Relaxed structures from a DFT study of W on Mo's site at the 1/2⟨111⟩ edge dislocation in Mo (Im-3m)

They can include metastable forms and reference structures, such as a clean host or a free molecule. Learned potentials proposed many of the starting structures, and made any amorphous part.

The defect in the dipole's cell (Mo608W), relaxed in PBEsol with the first 428 atoms held:
609
Lattice="39.4671 0 0 0.48 30.9928 -2.5555 0 0 7.6665" pbc="T T T"
Mo 0.737 15.525 -1.279
Mo 19.166 15.548 -1.276
Mo 3.352 15.666 -1.283
Mo 16.553 15.688 -1.271
Mo 5.978 15.79 -1.285
Mo 13.926 15.808 -1.269
Mo 8.623 15.868 -1.281
Mo 11.278 15.875 -1.274
Mo 3.249 20.169 -1.292
Mo 16.651 20.191 -1.264
Mo 5.921 20.255 -1.288
Mo 8.605 20.305 -1.281
Mo 11.294 20.31 -1.274
Mo 13.979 20.27 -1.267
Mo 19.516 24.539 -1.283
Mo 39.84 24.508 -1.276
Mo 3.116 24.606 -1.279
Mo 16.776 24.633 -1.279
Mo 5.853 24.684 -1.278
Mo 8.585 24.732 -1.278
Mo 11.314 24.739 -1.277
Mo 14.043 24.704 -1.277
Mo 22.545 28.731 -1.287
Mo 36.798 28.696 -1.271
Mo 39.632 28.833 -1.274
Mo 19.711 28.874 -1.284
Mo 2.982 28.958 -1.275
Mo 16.897 29.002 -1.282
Mo 5.782 29.067 -1.276
Mo 8.563 29.141 -1.276
Mo 14.105 29.103 -1.283
Mo 11.332 29.156 -1.281
Mo 7.921 9.15 -0.061
Mo 0.536 0.027 -0.001
Mo 17.433 0.123 -0.001
Mo 3.369 0.162 -0.002
Mo 6.193 0.287 -0.003
Mo 14.602 0.259 -0.001
Mo 8.998 0.365 -0.001
Mo 11.792 0.355 -0.001
Mo 26 4.092 0.002
Mo 28.751 4.053 -0.001
Mo 31.499 4.063 -0.003
Mo 34.255 4.121 -0.004
Mo 23.237 4.174 0.003
Mo 37.024 4.211 -0.005
Mo 0.342 4.321 -0.009
Mo 20.457 4.281 0.006
Mo 3.151 4.448 -0.015
Mo 17.654 4.41 0.012
Mo 6.005 4.602 -0.018
Mo 14.806 4.567 0.015
Mo 11.882 4.737 0
Mo 8.942 4.756 -0.001
Mo 26.061 8.509 -0.007
Mo 28.769 8.474 -0.003
Mo 31.477 8.481 0.001
Mo 34.185 8.527 0.005
Mo 23.36 8.578 -0.009
Mo 36.887 8.604 0.007
Mo 20.668 8.673 -0.008
Mo 39.581 8.703 0.005
Mo 2.783 8.817 0
Mo 17.996 8.785 -0.003
Mo 15.368 8.926 0.015
Mo 5.402 8.957 -0.021
Mo 10.372 9.237 0.008
Mo 20.845 13.179 -0.012
Mo 39.395 13.207 0.009
Mo 2.541 13.349 0.006
Mo 18.233 13.32 -0.008
Mo 5.145 13.5 0.004
Mo 15.631 13.474 -0.004
Mo 7.76 13.626 0.002
Mo 13.021 13.609 -0.001
Mo 10.391 13.67 0
Mo 2.426 17.883 -0.013
Mo 18.353 17.864 0.012
Mo 5.066 17.995 -0.012
Mo 15.719 17.981 0.014
Mo 7.724 18.072 -0.007
Mo 10.396 18.096 0.002
Mo 13.065 18.064 0.01
Mo 2.286 22.367 -0.008
Mo 15.813 22.448 0.007
Mo 18.508 22.36 0.006
Mo 4.986 22.452 -0.007
Mo 7.693 22.509 -0.004
Mo 10.401 22.529 0.001
Mo 13.109 22.507 0.004
Mo 21.483 26.634 -0.013
Mo 38.8 26.642 0.008
Mo 2.124 26.756 0.004
Mo 18.688 26.756 -0.007
Mo 4.898 26.854 0.002
Mo 7.657 26.924 0.001
Mo 10.407 26.95 0
Mo 13.156 26.926 -0.003
Mo 15.914 26.857 -0.004
Mo 30.145 30.628 -0.002
Mo 27.348 30.669 -0.003
Mo 32.944 30.681 0
Mo 24.531 30.783 -0.001
Mo 35.763 30.797 -0.001
Mo 21.696 30.924 -0.001
Mo 38.594 30.931 -0.001
Mo 12.836 9.119 0.058
Mo 4.847 6.682 1.25
Mo 7.726 6.818 1.226
Mo 30.587 1.847 1.276
Mo 25.041 1.926 1.281
Mo 27.819 1.855 1.279
Mo 33.362 1.905 1.274
Mo 22.242 2.038 1.281
Mo 36.157 2.006 1.274
Mo 38.969 2.127 1.272
Mo 19.421 2.17 1.283
Mo 2.33 2.26 1.269
Mo 16.58 2.319 1.285
Mo 5.179 2.408 1.269
Mo 8.033 2.543 1.271
Mo 13.721 2.477 1.281
Mo 10.875 2.571 1.279
Mo 25.12 6.316 1.276
Mo 27.85 6.268 1.276
Mo 30.578 6.262 1.276
Mo 33.309 6.298 1.277
Mo 22.385 6.396 1.278
Mo 36.044 6.367 1.277
Mo 19.643 6.496 1.283
Mo 38.785 6.46 1.275
Mo 2.066 6.567 1.267
Mo 16.886 6.612 1.296
Mo 14.068 6.742 1.31
Mo 11.056 6.852 1.3
Mo 22.534 10.842 1.262
Mo 38.594 10.906 1.29
Mo 1.764 11.03 1.288
Mo 19.887 10.957 1.265
Mo 17.268 11.093 1.27
Mo 4.369 11.178 1.281
Mo 14.681 11.264 1.281
Mo 6.945 11.353 1.271
Mo 12.107 11.42 1.286
Mo 9.524 11.462 1.274
Mo 1.608 15.573 1.275
Mo 17.425 15.642 1.284
Mo 4.225 15.71 1.271
Mo 6.857 15.822 1.271
Mo 14.804 15.772 1.287
Mo 9.509 15.879 1.276
Mo 12.163 15.86 1.284
Mo 1.477 20.097 1.264
Mo 4.138 20.201 1.263
Mo 14.872 20.248 1.29
Mo 17.538 20.157 1.291
Mo 6.814 20.276 1.27
Mo 9.502 20.311 1.276
Mo 12.19 20.302 1.284
Mo 1.288 24.542 1.279
Mo 4.029 24.635 1.277
Mo 17.689 24.604 1.276
Mo 6.765 24.704 1.276
Mo 9.495 24.739 1.278
Mo 12.223 24.732 1.278
Mo 14.953 24.684 1.278
Mo 23.495 28.68 1.269
Mo 37.745 28.743 1.284
Mo 20.653 28.828 1.27
Mo 1.106 28.876 1.282
Mo 3.917 28.997 1.28
Mo 17.833 28.961 1.272
Mo 6.712 29.097 1.28
Mo 12.255 29.145 1.275
Mo 15.033 29.074 1.272
Mo 9.486 29.154 1.278
Mo 37.95 4.246 2.55
Mo 1.275 4.361 2.545
Mo 4.096 4.495 2.539
Mo 6.971 4.659 2.537
Mo 26.964 8.493 2.55
Mo 21.564 8.639 2.547
Mo 24.26 8.552 2.547
Mo 6.254 9.014 2.521
Mo 8.748 9.203 2.507
Mo 19.102 13.271 2.546
Mo 3.303 17.923 2.542
Mo 5.95 18.025 2.544
Mo 3.185 22.398 2.547
Mo 5.887 22.475 2.549
Mo 19.617 26.718 2.547
Mo 1.48 0.072 2.554
Mo 18.378 0.075 2.554
Mo 4.312 0.206 2.554
Mo 15.544 0.216 2.554
Mo 7.13 0.321 2.553
Mo 12.727 0.331 2.556
Mo 9.93 0.373 2.554
Mo 24.16 4.143 2.558
Mo 26.917 4.074 2.557
Mo 29.666 4.051 2.554
Mo 32.417 4.078 2.552
Mo 35.176 4.148 2.552
Mo 21.386 4.243 2.561
Mo 18.592 4.365 2.566
Mo 15.761 4.51 2.57
Mo 12.871 4.684 2.567
Mo 9.923 4.78 2.555
Mo 29.671 8.472 2.554
Mo 32.38 8.492 2.558
Mo 35.087 8.55 2.561
Mo 37.787 8.635 2.562
Mo 1.008 8.739 2.56
Mo 18.882 8.746 2.551
Mo 3.665 8.86 2.552
Mo 16.235 8.876 2.562
Mo 13.665 9.045 2.599
Mo 11.18 9.222 2.593
Mo 0.801 13.253 2.564
Mo 3.409 13.399 2.561
Mo 16.498 13.422 2.551
Mo 6.015 13.547 2.559
Mo 13.892 13.569 2.553
Mo 8.635 13.652 2.557
Mo 11.269 13.661 2.556
Mo 16.6 17.945 2.569
Mo 13.952 18.041 2.567
Mo 8.614 18.086 2.55
Mo 11.287 18.092 2.56
Mo 16.712 22.421 2.562
Mo 8.596 22.52 2.553
Mo 11.304 22.526 2.557
Mo 14.012 22.491 2.56
Mo 39.732 26.682 2.562
Mo 3.05 26.791 2.558
Mo 16.837 26.826 2.55
Mo 5.819 26.882 2.557
Mo 8.574 26.938 2.556
Mo 11.323 26.948 2.554
Mo 14.074 26.907 2.552
Mo 28.282 30.645 2.554
Mo 31.076 30.636 2.555
Mo 25.472 30.74 2.554
Mo 33.881 30.716 2.556
Mo 36.706 30.841 2.555
Mo 22.642 30.876 2.555
Mo 39.539 30.976 2.555
Mo 28.742 1.844 3.833
Mo 25.969 1.896 3.836
Mo 31.511 1.86 3.83
Mo 34.292 1.935 3.829
Mo 23.177 1.997 3.836
Mo 37.092 2.045 3.829
Mo 20.364 2.124 3.837
Mo 0.443 2.17 3.827
Mo 3.277 2.308 3.824
Mo 17.53 2.267 3.84
Mo 14.674 2.425 3.839
Mo 6.132 2.458 3.825
Mo 8.98 2.568 3.826
Mo 11.822 2.555 3.837
Mo 26.031 6.296 3.831
Mo 28.759 6.262 3.831
Mo 31.488 6.269 3.831
Mo 34.22 6.318 3.832
Mo 23.297 6.366 3.832
Mo 36.957 6.397 3.832
Mo 0.233 6.494 3.828
Mo 20.558 6.461 3.835
Mo 2.987 6.605 3.816
Mo 17.809 6.572 3.845
Mo 5.788 6.724 3.801
Mo 8.73 6.847 3.791
Mo 36.823 10.834 3.845
Mo 20.767 10.916 3.819
Mo 39.476 10.945 3.845
Mo 18.138 11.045 3.824
Mo 2.636 11.076 3.842
Mo 5.231 11.236 3.833
Mo 15.54 11.203 3.832
Mo 7.805 11.399 3.826
Mo 12.967 11.376 3.841
Mo 10.387 11.468 3.835
Mo 2.48 15.62 3.828
Mo 18.296 15.595 3.837
Mo 15.679 15.732 3.841
Mo 5.101 15.752 3.825
Mo 7.739 15.848 3.828
Mo 13.045 15.837 3.841
Mo 10.394 15.881 3.835
Mo 2.362 20.134 3.819
Mo 18.423 20.121 3.846
Mo 5.028 20.23 3.821
Mo 15.762 20.221 3.846
Mo 7.709 20.293 3.827
Mo 10.398 20.313 3.834
Mo 13.085 20.288 3.841
Mo 2.202 24.575 3.833
Mo 18.602 24.572 3.83
Mo 4.942 24.661 3.832
Mo 7.675 24.72 3.832
Mo 10.405 24.741 3.833
Mo 13.133 24.72 3.833
Mo 15.864 24.66 3.832
Mo 35.848 28.646 3.84
Mo 21.598 28.781 3.825
Mo 38.689 28.789 3.839
Mo 2.045 28.918 3.836
Mo 18.771 28.919 3.827
Mo 4.851 29.034 3.835
Mo 15.964 29.04 3.828
Mo 7.638 29.122 3.835
Mo 13.179 29.128 3.829
Mo 10.409 29.159 3.832
Mo 15.018 6.695 3.86
Mo 12.106 6.833 3.881
Mo 19.324 0.027 5.11
Mo 2.425 0.117 5.11
Mo 5.254 0.248 5.109
Mo 16.488 0.17 5.109
Mo 8.065 0.348 5.109
Mo 13.663 0.298 5.111
Mo 10.86 0.369 5.109
Mo 25.081 4.116 5.113
Mo 27.834 4.061 5.111
Mo 30.582 4.054 5.108
Mo 33.335 4.097 5.107
Mo 22.313 4.207 5.115
Mo 36.099 4.179 5.106
Mo 19.526 4.322 5.119
Mo 38.878 4.283 5.103
Mo 2.211 4.403 5.099
Mo 5.047 4.546 5.093
Mo 16.71 4.458 5.126
Mo 13.843 4.626 5.127
Mo 7.948 4.712 5.099
Mo 10.895 4.772 5.108
Mo 25.16 8.528 5.103
Mo 27.866 8.482 5.106
Mo 30.574 8.474 5.11
Mo 33.283 8.508 5.114
Mo 22.462 8.607 5.102
Mo 35.988 8.576 5.117
Mo 19.774 8.708 5.104
Mo 38.685 8.668 5.117
Mo 1.898 8.776 5.114
Mo 17.114 8.829 5.112
Mo 4.54 8.907 5.101
Mo 14.512 8.981 5.139
Mo 7.095 9.082 5.061
Mo 9.574 9.234 5.087
Mo 19.972 13.224 5.099
Mo 38.521 13.163 5.121
Mo 1.672 13.3 5.119
Mo 4.277 13.45 5.115
Mo 17.365 13.37 5.104
Mo 14.762 13.523 5.107
Mo 6.886 13.59 5.114
Mo 12.146 13.64 5.111
Mo 9.513 13.667 5.112
Mo 1.55 17.84 5.099
Mo 17.478 17.906 5.124
Mo 4.184 17.96 5.098
Mo 14.837 18.013 5.123
Mo 6.836 18.051 5.101
Mo 9.504 18.094 5.109
Mo 12.177 18.081 5.118
Mo 1.388 22.334 5.103
Mo 4.085 22.426 5.103
Mo 17.611 22.392 5.118
Mo 6.79 22.494 5.105
Mo 9.499 22.527 5.11
Mo 12.207 22.519 5.113
Mo 14.913 22.471 5.117
Mo 1.196 26.72 5.116
Mo 20.548 26.677 5.101
Mo 3.974 26.824 5.113
Mo 17.761 26.792 5.105
Mo 6.739 26.905 5.112
Mo 9.491 26.947 5.111
Mo 12.239 26.94 5.108
Mo 14.993 26.884 5.107
Mo 29.214 30.631 5.111
Mo 26.411 30.701 5.109
Mo 32.009 30.654 5.112
Mo 23.587 30.829 5.11
Mo 34.821 30.755 5.111
Mo 37.65 30.886 5.111
Mo 20.75 30.972 5.11
Mo 12.011 9.179 5.168
Mo 6.746 6.771 6.35
Mo 29.665 1.842 6.388
Mo 26.895 1.872 6.391
Mo 32.435 1.88 6.385
Mo 24.11 1.959 6.391
Mo 35.223 1.969 6.385
Mo 21.304 2.08 6.392
Mo 38.03 2.085 6.383
Mo 1.385 2.214 6.382
Mo 18.477 2.218 6.394
Mo 4.227 2.357 6.38
Mo 15.628 2.372 6.396
Mo 7.084 2.505 6.384
Mo 12.77 2.521 6.391
Mo 9.927 2.575 6.386
Mo 24.209 6.34 6.387
Mo 26.94 6.28 6.386
Mo 29.668 6.26 6.387
Mo 32.398 6.281 6.387
Mo 35.132 6.341 6.387
Mo 21.472 6.427 6.389
Mo 37.871 6.428 6.387
Mo 1.149 6.53 6.381
Mo 18.727 6.533 6.397
Mo 3.913 6.644 6.367
Mo 15.956 6.653 6.412
Mo 13.098 6.794 6.433
Mo 9.837 6.851 6.375
Mo 21.649 10.878 6.373
Mo 37.71 10.868 6.401
Mo 0.888 10.987 6.401
Mo 19.011 11 6.377
Mo 3.505 11.125 6.396
Mo 16.403 11.146 6.383
Mo 6.089 11.297 6.385
Mo 13.826 11.325 6.396
Mo 8.665 11.438 6.381
Mo 11.248 11.452 6.396
W 29.684 19.535 -1.282
Mo 27.095 19.624 -1.289
Mo 32.275 19.605 -1.273
Mo 24.526 19.795 -1.279
Mo 34.844 19.768 -1.281
Mo 37.437 19.927 -1.289
Mo 21.932 19.953 -1.27
Mo 0.596 20.057 -1.292
Mo 19.305 20.083 -1.266
Mo 27.968 24.167 -1.329
Mo 25.056 24.305 -1.307
Mo 22.265 24.427 -1.293
Mo 37.087 24.398 -1.264
Mo 28.253 28.445 -1.284
Mo 31.095 28.434 -1.273
Mo 33.944 28.545 -1.273
Mo 25.401 28.574 -1.285
Mo 31.353 24.155 -1.233
Mo 34.288 24.279 -1.249
Mo 28.785 12.909 -0.007
Mo 31.459 12.916 0.003
Mo 26.12 12.959 -0.014
Mo 34.122 12.977 0.009
Mo 23.472 13.054 -0.016
Mo 36.768 13.08 0.011
Mo 28.801 17.338 -0.002
Mo 26.177 17.429 0
Mo 31.437 17.351 -0.004
Mo 34.057 17.456 -0.006
Mo 23.572 17.576 0.002
Mo 36.663 17.604 -0.007
Mo 20.969 17.727 0.008
Mo 39.271 17.75 -0.011
Mo 28.887 21.782 -0.037
Mo 31.321 21.8 0.046
Mo 26.401 21.954 -0.046
Mo 33.816 21.991 0.031
Mo 23.834 22.123 -0.01
Mo 36.408 22.143 0.002
Mo 21.189 22.253 0.003
Mo 39.065 22.264 -0.007
Mo 30.154 26.22 -0.002
Mo 27.205 26.314 -0.014
Mo 33.106 26.345 0.016
Mo 24.313 26.489 -0.017
Mo 35.98 26.509 0.015
Mo 26.006 24.257 1.242
Mo 27.882 10.699 1.27
Mo 30.571 10.69 1.277
Mo 33.258 10.725 1.284
Mo 25.201 10.752 1.264
Mo 35.934 10.801 1.289
Mo 27.909 15.139 1.27
Mo 30.564 15.122 1.277
Mo 25.268 15.226 1.267
Mo 33.214 15.181 1.282
Mo 35.846 15.293 1.283
Mo 22.646 15.356 1.27
Mo 38.463 15.43 1.279
Mo 20.036 15.499 1.277
Mo 30.549 19.54 1.281
Mo 27.963 19.58 1.265
Mo 25.389 19.733 1.272
Mo 33.128 19.651 1.283
Mo 35.703 19.825 1.271
Mo 22.802 19.905 1.284
Mo 20.183 20.042 1.289
Mo 38.309 19.973 1.265
Mo 29.025 24.152 1.256
Mo 32.353 24.184 1.327
Mo 35.229 24.321 1.303
Mo 23.188 24.387 1.257
Mo 38.008 24.436 1.286
Mo 20.43 24.503 1.271
Mo 29.2 28.429 1.274
Mo 26.355 28.522 1.272
Mo 32.042 28.46 1.282
Mo 34.896 28.595 1.284
Mo 27.007 12.936 2.544
Mo 24.353 13.019 2.54
Mo 21.718 13.135 2.542
Mo 34.927 17.503 2.549
Mo 37.531 17.654 2.547
Mo 0.676 17.796 2.544
Mo 29.695 21.766 2.545
Mo 27.232 21.879 2.494
Mo 24.702 22.072 2.537
Mo 0.492 22.299 2.548
Mo 25.269 26.432 2.538
Mo 22.421 26.589 2.541
Mo 29.677 12.905 2.552
Mo 32.348 12.93 2.561
Mo 35.006 13.008 2.566
Mo 37.646 13.12 2.567
Mo 29.681 17.33 2.553
Mo 27.05 17.39 2.554
Mo 32.313 17.376 2.551
Mo 24.44 17.525 2.557
Mo 21.838 17.678 2.561
Mo 19.227 17.819 2.566
Mo 32.149 21.854 2.613
Mo 34.669 22.046 2.573
Mo 22.075 22.214 2.556
Mo 37.29 22.186 2.553
Mo 19.404 22.326 2.561
Mo 31.136 26.247 2.553
Mo 28.195 26.262 2.554
Mo 34.071 26.402 2.571
Mo 36.925 26.555 2.568
Mo 26.093 10.73 3.821
Mo 28.778 10.691 3.828
Mo 31.467 10.697 3.835
Mo 34.152 10.747 3.842
Mo 23.421 10.808 3.818
Mo 28.793 15.125 3.827
Mo 31.449 15.133 3.834
Mo 26.146 15.192 3.823
Mo 34.094 15.213 3.839
Mo 23.518 15.31 3.824
Mo 36.72 15.337 3.837
Mo 20.905 15.451 3.83
Mo 39.334 15.478 3.833
Mo 28.82 19.548 3.821
Mo 31.406 19.566 3.839
Mo 26.243 19.673 3.822
Mo 33.983 19.707 3.834
Mo 23.667 19.852 3.836
Mo 36.567 19.878 3.824
Mo 21.06 19.998 3.843
Mo 39.185 20.016 3.82
Mo 26.977 24.204 3.786
Mo 30.253 24.152 3.844
Mo 24.118 24.347 3.807
Mo 21.346 24.466 3.823
Mo 38.925 24.473 3.838
Mo 30.148 28.426 3.835
Mo 27.305 28.478 3.828
Mo 32.991 28.498 3.837
Mo 24.448 28.626 3.825
Mo 33.331 24.232 3.87
Mo 36.162 24.359 3.853
Mo 27.895 12.92 5.101
Mo 30.568 12.907 5.111
Mo 25.235 12.986 5.096
Mo 33.236 12.951 5.119
Mo 35.888 13.042 5.122
Mo 22.594 13.093 5.096
Mo 30.56 17.333 5.107
Mo 27.925 17.36 5.109
Mo 33.188 17.412 5.105
Mo 25.308 17.475 5.111
Mo 22.706 17.627 5.115
Mo 35.796 17.553 5.104
Mo 38.4 17.703 5.101
Mo 20.099 17.774 5.12
Mo 28.059 21.818 5.053
Mo 30.496 21.773 5.131
Mo 25.557 22.018 5.08
Mo 35.533 22.096 5.119
Mo 22.958 22.17 5.107
Mo 38.175 22.226 5.106
Mo 20.298 22.291 5.115
Mo 29.181 26.227 5.112
Mo 32.129 26.291 5.121
Mo 26.232 26.372 5.093
Mo 23.365 26.541 5.095
Mo 35.029 26.458 5.126
Mo 37.864 26.6 5.122
Mo 32.978 21.924 5.157
Mo 26.987 10.712 6.379
Mo 29.674 10.688 6.386
Mo 32.363 10.709 6.393
Mo 24.31 10.779 6.374
Mo 35.044 10.772 6.399
Mo 29.678 15.119 6.385
Mo 27.026 15.162 6.379
Mo 32.333 15.154 6.392
Mo 24.392 15.267 6.378
Mo 34.971 15.251 6.395
Mo 21.775 15.403 6.383
Mo 37.592 15.383 6.392
